Relaxed surfaces of Ti2VW (F-43m)

Miller indices refer to the conventional cell with roughly a = 6.3 Å. A slab's termination, or an adsorbate's site, needn't be the most stable one. Unless it was free, the lattice is the bulk crystal's, which may come from another functional.

A (110) slab (10 Ti, 5 V and 5 W atoms, net moment 14.4 μB), relaxed in r2SCAN:
20
Lattice="4.4653 0 0 0 6.3149 0 0 0 23.6706" pbc="T T F"
Ti 0 6.258 7.31
Ti 2.233 1.584 7.412
V 0 3.186 7.506
W 2.233 4.746 7.622
W 0 1.556 9.552
Ti 2.233 3.155 9.616
Ti 0 4.766 9.594
V 2.233 6.309 9.598
Ti 0 0.021 11.835
Ti 2.233 1.569 11.835
V 0 3.162 11.835
W 2.233 4.75 11.835
W 0 1.556 14.119
Ti 2.233 3.155 14.054
Ti 0 4.766 14.077
V 2.233 6.309 14.073
W 2.233 4.746 16.048
V 0 3.186 16.165
Ti 2.233 1.584 16.259
Ti 0 6.258 16.36

A (100) slab (8 Ti, 4 V and 4 W atoms, net moment 4 μB), relaxed in r2SCAN with the first 8 atoms held:
16
Lattice="4.4653 0 0 0 4.4653 0 0 0 25.791" pbc="T T F"
Ti 2.233 0 10.527
W 0 2.233 10.527
Ti 0 0 12.106
V 2.233 2.233 12.106
W 2.233 0 13.685
Ti 0 2.233 13.685
V 0 0 15.264
Ti 2.233 2.233 15.264
Ti 0 2.233 7.465
W 2.233 0 7.69
V 0 0 8.98
Ti 2.233 2.233 8.953
Ti 2.233 0 16.826
W 0 2.233 16.859
V 2.233 2.233 18.233
Ti 0 0 18.372

A (111) slab (6 Ti, 3 V and 3 W atoms, net moment 6.6 μB), relaxed in r2SCAN with the first 4 atoms held:
12
Lattice="4.4653 0 0 -2.2326 3.8671 0 0 0 24.7662" pbc="T T F"
Ti 0 2.578 11.016
W 2.233 1.289 11.927
V 0 0 12.839
Ti 0 2.578 13.75
Ti 0 0 7.459
W 0 2.578 8.451
V 2.233 1.289 9.14
Ti 0 0 10.064
Ti 2.233 1.289 14.703
W 0 0 15.672
V 0 2.578 16.395
Ti 2.233 1.289 17.252

A (331) slab (16 Ti, 8 V and 8 W atoms, net moment 20.9 μB), relaxed in r2SCAN with the first 12 atoms held:
32
Lattice="4.4653 0 0 2.2326 9.7319 0 0 0 25.9677" pbc="T T F"
V 4.465 4.098 10.992
Ti 2.233 2.561 11.354
Ti 4.465 1.024 11.716
W 4.465 9.22 12.078
V 2.233 7.683 12.441
Ti 4.465 6.146 12.803
Ti 2.233 4.61 13.165
W 4.465 3.073 13.527
V 2.233 1.537 13.889
Ti 0 0 14.251
Ti 4.465 8.195 14.614
W 2.233 6.659 14.976
Ti 4.465 0.223 7.526
W 4.465 8.275 8.038
V 2.233 6.723 8.228
Ti 4.465 5.093 8.516
Ti 2.233 3.43 8.702
W 4.465 2.056 9.358
V 2.233 0.507 9.581
Ti 2.233 8.746 9.854
Ti 4.465 7.18 10.263
W 2.233 5.579 10.556
V 4.465 5.14 15.35
Ti 2.233 3.599 15.729
Ti 4.465 2.013 16.095
W 2.233 0.451 16.497
V 2.233 8.66 16.619
Ti 4.465 7.303 17.264
Ti 2.233 5.686 17.528
W 4.465 4.114 17.61
V 2.233 2.607 18.093
Ti 4.465 0.885 18.388

A (210) slab (32 Ti, 16 V and 16 W atoms, net moment 41.2 μB), relaxed in r2SCAN:
64
Lattice="6.3149 0 0 0 14.1205 0 0 0 26.0364" pbc="T T F"
Ti 4.807 2.59 7.538
W 1.498 2.172 7.794
Ti 6.31 0.11 8.057
V 3.114 0.136 8.209
Ti 3.183 7.298 8.165
V 6.264 7.011 8.257
Ti 1.604 4.956 8.688
Ti 4.706 12.049 8.789
W 4.713 5.094 8.927
W 1.566 12.117 8.984
Ti 0.024 9.87 9.319
Ti 3.164 2.88 9.545
V 0.01 2.854 9.583
V 3.125 9.921 9.561
Ti 1.567 0.715 10.189
W 4.746 0.72 10.15
W 1.581 7.782 10.169
Ti 4.74 7.786 10.261
Ti 0.047 5.66 10.905
V 3.155 5.681 10.878
V 0.009 12.699 10.865
Ti 3.163 12.717 10.9
Ti 1.542 10.593 11.543
W 4.758 10.577 11.544
Ti 4.753 3.577 11.637
W 1.587 3.56 11.653
V 3.183 1.41 12.327
Ti 6.31 1.404 12.311
V 0.002 8.49 12.328
Ti 3.15 8.506 12.351
Ti 1.611 6.385 13.03
W 4.731 6.369 13.012
W 1.573 13.399 13.025
Ti 4.768 13.383 13.006
V 0.026 4.238 13.71
Ti 3.153 4.244 13.725
V 3.16 11.279 13.708
Ti 6.308 11.262 13.685
Ti 1.596 2.071 14.4
W 4.745 2.088 14.383
W 1.601 9.192 14.492
Ti 4.7 9.176 14.494
Ti 0.005 7.052 15.136
Ti 3.204 14.108 15.132
V 3.166 7.07 15.171
V 6.312 14.088 15.158
Ti 4.724 4.933 15.847
Ti 1.583 11.983 15.775
W 1.588 4.928 15.886
W 4.739 11.986 15.867
Ti 0.006 2.768 16.491
V 3.167 2.794 16.453
V 6.282 9.848 16.475
Ti 3.181 9.899 16.718
W 1.556 0.555 17.109
W 4.723 7.651 17.052
Ti 1.549 7.72 17.247
Ti 4.762 0.692 17.349
V 6.272 5.512 17.827
V 3.107 12.758 17.779
Ti 0.025 12.471 17.871
Ti 3.153 5.538 17.98
W 4.655 3.476 18.242
Ti 1.649 3.059 18.499
